Relaxed structures from a DFT study of a recoiling C atom in SiC (P63mc); 4H polytype, on one of the polytype's inequivalent sites, bonded to 4 Si, 192-atom cell at 0 K, 57° from pointing at a bonded neighbour, on a line that passes 1.6 Å from the Si atom 4.1 Å ahead

They can include metastable forms, forms that only their symmetry keeps from distorting, and reference structures, such as a clean host or a free molecule. Many lattices were held, and may come from another functional. Learned potentials proposed many of the starting structures, and made any amorphous part.

A supercell after a recoil (96 C and 96 Si atoms), relaxed in r2SCAN:
192
Lattice="-9.2314 0 10.075 9.2314 0 10.075 9.2314 10.6595 0" pbc="T T T"
Si 9.261 10.627 0.068
C 1.516 2.666 1.912
C 3.079 5.306 1.948
C 6.159 5.304 1.952
C 7.709 7.95 1.958
C 9.358 10.601 1.956
Si 3.079 1.738 2.366
Si 0.024 1.73 2.567
Si 1.542 4.421 2.574
Si 4.615 4.422 2.574
Si 6.152 7.078 2.585
Si 7.747 9.723 2.586
C 3.076 1.671 4.36
C -0.022 1.765 4.459
C 1.551 4.393 4.464
C 4.61 4.393 4.465
C 7.686 4.399 4.476
C 3.08 7.068 4.478
C 6.111 7.066 4.482
C 9.132 7.06 4.493
C 4.61 9.735 4.476
C 7.677 9.732 4.479
C 10.678 9.815 4.529
Si 1.55 2.6 5.047
Si 4.602 2.596 5.046
Si -0.064 0.023 5.118
Si -1.543 2.641 5.093
Si 0.018 5.287 5.096
Si 3.078 5.287 5.094
Si 6.141 5.283 5.097
Si 9.221 5.288 5.107
Si 4.592 7.963 5.113
Si 7.616 7.957 5.113
Si 6.146 10.618 5.097
Si 12.307 10.58 5.103
Si 10.404 8.135 5.274
C 4.606 2.606 6.949
C -1.54 2.631 6.982
C 1.544 2.608 6.951
C 7.687 2.622 6.981
C 0.012 5.29 6.985
C 3.076 5.286 6.982
C 6.143 5.292 6.983
C 9.217 5.294 6.986
C 1.558 7.97 7.013
C 4.593 7.973 7.011
C 7.656 7.967 7.003
C 3.075 10.64 6.988
C 6.144 10.63 6.985
C 9.199 10.636 7.008
C 12.303 10.609 6.984
C 15.396 10.614 6.991
C 10.671 7.981 7.116
Si 1.531 0.84 7.614
Si 4.616 0.834 7.608
Si 7.698 0.845 7.622
Si -4.617 0.869 7.606
Si -1.56 0.865 7.633
Si -3.069 3.527 7.608
Si 0.009 3.509 7.602
Si 3.076 3.495 7.587
Si 6.141 3.506 7.599
Si 9.218 3.52 7.608
Si -1.525 6.181 7.618
Si 1.545 6.184 7.62
Si 4.607 6.184 7.615
Si 7.675 6.185 7.622
Si 10.747 6.178 7.625
Si 12.307 8.827 7.598
Si 6.13 8.858 7.631
Si 3.072 8.887 7.666
Si 9.161 8.875 7.694
C 1.528 0.838 9.512
C 4.622 0.835 9.505
C 7.707 0.846 9.52
C -7.718 0.9 9.48
C -4.594 0.903 9.481
C -1.558 0.857 9.53
C -3.06 3.542 9.499
C 0.007 3.511 9.504
C 3.077 3.485 9.478
C 6.146 3.513 9.499
C 9.209 3.539 9.496
C -1.526 6.185 9.515
C 1.551 6.187 9.517
C 4.607 6.19 9.506
C 7.681 6.192 9.516
C 10.764 6.18 9.517
C 13.85 6.18 9.517
C 0.019 8.849 9.534
C 12.306 8.841 9.506
C 15.402 8.845 9.527
C 6.142 8.861 9.519
C 3.076 8.94 9.615
C 9.198 8.86 9.561
Si -1.54 2.634 10.135
Si 1.538 2.612 10.126
Si 4.617 2.61 10.12
Si 7.689 2.627 10.128
Si -4.593 2.67 10.109
Si 10.744 2.667 10.107
Si -3.068 5.307 10.137
Si 0.008 5.291 10.135
Si 3.082 5.256 10.091
Si 6.147 5.294 10.133
Si 9.219 5.305 10.137
Si 12.309 5.306 10.137
Si -1.524 7.959 10.145
Si 4.614 7.979 10.142
Si 10.762 7.964 10.135
Si 13.849 7.962 10.132
Si 6.122 10.633 10.145
Si 12.307 10.613 10.128
Si 15.399 10.618 10.137
Si -6.154 0.176 10.2
Si 1.553 7.969 10.172
Si 7.67 7.964 10.158
Si 9.211 10.632 10.156
C -1.551 2.614 12.023
C 1.532 2.601 12.017
C 4.628 2.592 12.008
C 7.705 2.61 12.016
C -4.593 2.669 11.99
C 3.088 5.191 11.959
C -0.004 5.27 12.029
C 6.163 5.273 12.024
C 9.229 5.302 12.025
C 4.629 7.895 12.009
C 7.682 7.953 12.038
C 10.769 7.96 12.024
C 13.851 7.962 12.022
C 6.026 10.605 12.03
C 9.195 10.618 12.037
C 12.308 10.614 12.02
C 15.422 10.608 12.025
C 1.56 7.871 12.077
Si 3.125 6.931 12.539
Si -3.103 1.728 12.645
Si 3.079 1.726 12.647
Si 6.17 1.721 12.648
Si 1.535 4.373 12.637
Si 4.638 4.357 12.637
Si -0.013 1.73 12.656
Si -1.549 4.392 12.657
Si 7.705 4.393 12.655
Si -0.009 7.043 12.677
Si 6.174 7.048 12.687
Si 9.235 7.077 12.665
Si 12.31 7.08 12.657
Si 4.47 9.619 12.737
Si 7.638 9.724 12.667
Si 10.758 9.732 12.657
Si 13.859 9.731 12.654
Si 1.68 9.62 12.757
C 3.48 6.785 14.344
C -3.074 1.73 14.537
C -0.002 1.737 14.55
C 3.079 1.737 14.545
C 6.166 1.722 14.544
C 4.668 4.337 14.535
C 1.535 4.404 14.537
C 7.707 4.406 14.548
C 6.256 7.074 14.572
C 9.276 7.069 14.56
C 4.652 9.717 14.587
C 7.703 9.732 14.555
C 10.774 9.734 14.553
C 2.826 7.741 15.079
Si -1.546 2.621 15.169
Si 1.533 2.619 15.167
Si 4.637 2.593 15.168
Si 3.126 5.159 15.155
Si 6.18 5.301 15.17
Si 4.689 7.949 15.227
Si 7.749 7.954 15.186
Si 10.792 7.961 15.188
Si 6.172 10.616 15.177
Si 9.234 10.619 15.172
Si 12.306 10.623 15.173
C 3.075 5.31 17.037
C 1.534 2.641 17.05
C 4.617 2.641 17.053
C 6.166 5.294 17.058
C 4.661 7.939 17.111
C 7.723 7.959 17.076
C 9.235 10.62 17.061
Si 1.533 0.866 17.677
Si 3.074 3.527 17.682
Si 4.634 6.177 17.698
Si 6.183 8.838 17.713
Si 9.248 8.848 17.71
C 3.075 3.535 19.574

A supercell after a recoil (96 C and 96 Si atoms), relaxed in r2SCAN:
192
Lattice="-9.2314 0 10.075 9.2314 0 10.075 9.2314 10.6595 0" pbc="T T T"
Si 9.264 10.624 0.078
C 1.511 2.668 1.919
C 3.077 5.305 1.945
C 6.156 5.303 1.948
C 7.697 7.951 1.954
C 9.366 10.604 1.968
Si 3.076 1.739 2.357
Si 0.025 1.726 2.571
Si 1.536 4.421 2.573
Si 4.614 4.421 2.573
Si 6.15 7.078 2.581
Si 7.756 9.724 2.585
C 3.074 1.687 4.361
C -0.002 1.729 4.464
C 1.538 4.395 4.464
C 4.603 4.401 4.464
C 7.674 4.402 4.471
C 9.129 7.044 4.474
C 3.075 7.068 4.476
C 6.119 7.067 4.479
C 4.619 9.731 4.474
C 7.696 9.727 4.477
C 10.767 9.709 4.532
Si 1.548 2.603 5.05
Si 4.607 2.61 5.049
Si -1.536 2.622 5.095
Si 0.003 5.284 5.096
Si 3.072 5.288 5.093
Si 6.137 5.286 5.095
Si 9.205 5.261 5.096
Si 10.609 7.947 5.114
Si 4.598 7.96 5.109
Si 7.636 7.953 5.108
Si 6.157 10.619 5.092
Si 9.223 10.62 5.11
Si 12.334 10.619 5.11
C -1.533 2.62 6.982
C 1.548 2.613 6.954
C 4.608 2.616 6.954
C 7.694 2.625 6.984
C 0.006 5.289 6.983
C 3.075 5.289 6.98
C 6.146 5.292 6.982
C 9.224 5.287 6.983
C 10.773 7.932 6.978
C 1.555 7.967 7.008
C 4.605 7.968 7.006
C 7.682 7.955 6.992
C 3.082 10.632 6.986
C 6.158 10.62 6.978
C 9.229 10.617 6.994
C 12.315 10.627 6.994
C 15.412 10.637 7.011
Si -1.542 0.846 7.625
Si 1.54 0.847 7.616
Si -4.605 0.856 7.604
Si 4.626 0.852 7.621
Si 7.714 0.855 7.637
Si -3.068 3.517 7.61
Si 0.01 3.508 7.603
Si 3.077 3.504 7.596
Si 6.147 3.51 7.603
Si 9.225 3.514 7.613
Si -1.529 6.179 7.619
Si 1.544 6.182 7.619
Si 4.608 6.182 7.616
Si 7.684 6.177 7.618
Si 10.761 6.162 7.625
Si 9.224 8.84 7.621
Si 12.312 8.846 7.609
Si 6.15 8.85 7.625
Si 3.082 8.881 7.662
C -1.549 0.845 9.522
C 1.533 0.841 9.509
C 4.624 0.846 9.517
C -7.716 0.889 9.486
C -4.587 0.895 9.481
C 7.714 0.851 9.532
C -3.058 3.537 9.498
C 0.008 3.511 9.502
C 3.075 3.499 9.49
C 6.148 3.512 9.504
C 9.215 3.536 9.501
C -1.528 6.185 9.513
C 1.547 6.191 9.51
C 4.607 6.186 9.504
C 7.683 6.185 9.512
C 10.764 6.18 9.514
C 13.85 6.184 9.511
C 9.23 8.839 9.51
C 12.306 8.841 9.504
C 0.004 8.855 9.513
C 6.153 8.857 9.511
C 15.399 8.85 9.53
C 3.083 8.936 9.605
Si -1.535 2.627 10.131
Si 1.539 2.616 10.13
Si 4.613 2.623 10.133
Si 7.693 2.63 10.137
Si -4.588 2.658 10.118
Si 10.744 2.656 10.118
Si -3.068 5.304 10.135
Si 0.01 5.29 10.135
Si 3.078 5.274 10.116
Si 6.145 5.292 10.135
Si 9.22 5.302 10.138
Si 12.309 5.298 10.134
Si -1.526 7.96 10.144
Si 1.538 7.983 10.137
Si 4.621 7.97 10.139
Si 7.685 7.96 10.137
Si 10.768 7.957 10.135
Si 13.85 7.962 10.133
Si 9.222 10.617 10.135
Si 12.309 10.62 10.132
Si 15.402 10.627 10.146
Si -6.151 0.169 10.201
Si 6.127 10.624 10.151
C -1.548 2.612 12.017
C 1.53 2.602 12.016
C 4.618 2.613 12.024
C 7.705 2.612 12.024
C -4.589 2.666 11.996
C 3.075 5.239 11.991
C -0.003 5.269 12.026
C 6.161 5.266 12.029
C 9.225 5.301 12.026
C 1.503 7.926 11.999
C 4.636 7.869 12.001
C 7.687 7.953 12.025
C 10.769 7.958 12.021
C 13.847 7.963 12.02
C 6.019 10.599 12.039
C 9.196 10.607 12.021
C 12.309 10.614 12.02
C 15.423 10.615 12.031
Si -3.1 1.726 12.646
Si -0.013 1.721 12.648
Si 3.074 1.728 12.649
Si 4.609 4.391 12.647
Si 3.001 7.031 12.574
Si 6.164 1.732 12.652
Si -1.549 4.392 12.651
Si 1.533 4.373 12.659
Si 7.699 4.39 12.656
Si -0.014 7.044 12.657
Si 6.165 7.043 12.651
Si 9.232 7.076 12.656
Si 12.308 7.078 12.655
Si 1.735 9.62 12.74
Si 7.63 9.726 12.658
Si 10.758 9.729 12.653
Si 13.86 9.732 12.655
Si 4.441 9.576 12.785
C 3.412 7.721 14.306
C 2.6 6.639 14.415
C -0.022 1.699 14.544
C 3.076 1.724 14.548
C 6.156 1.736 14.547
C -3.055 1.778 14.537
C 10.777 9.728 14.549
C 1.467 4.28 14.556
C 4.601 4.397 14.55
C 7.687 4.402 14.552
C 6.212 7.068 14.553
C 9.258 7.066 14.555
C 7.699 9.729 14.553
C 4.723 9.852 14.634
Si -3.01 0.04 15.197
Si -1.534 2.635 15.168
Si 1.506 2.554 15.174
Si 4.618 2.612 15.169
Si 2.994 5.084 15.246
Si 6.146 5.293 15.178
Si 7.737 7.956 15.18
Si 10.785 7.958 15.185
Si 9.232 10.601 15.169
Si 12.314 10.613 15.172
Si 4.857 8.13 15.267
C 1.533 2.616 17.062
C 4.62 2.631 17.055
C 3.073 5.264 17.098
C 6.159 5.293 17.059
C 4.643 7.961 17.102
C 7.707 7.957 17.069
C 9.236 10.615 17.058
Si 1.537 0.849 17.686
Si 3.076 3.49 17.712
Si 4.623 6.17 17.693
Si 9.241 8.848 17.701
Si 6.185 8.86 17.726
C 3.077 3.516 19.595
